Relaxed surfaces of CeNBiSe2 (P4/nmm)

Miller indices refer to the conventional cell with roughly a = 4.1 Å, c = 14.2 Å. A slab's termination, or an adsorbate's site, needn't be the most stable one. Unless it was free, the lattice is the bulk crystal's, which may come from another functional.

A (001) slab (2 Bi, 2 Ce, 2 N and 4 Se atoms), relaxed in r2SCAN:
10
Lattice="4.0478 0 0 0 4.0478 0 0 0 27.4337" pbc="T T F"
Se 1.012 1.012 7.777
Bi 3.036 3.036 8.379
Se 3.036 3.036 11.02
Ce 1.012 1.012 12.611
N 3.036 1.012 13.717
N 1.012 3.036 13.717
Ce 3.036 3.036 14.823
Se 1.012 1.012 16.413
Bi 1.012 1.012 19.054
Se 3.036 3.036 19.657
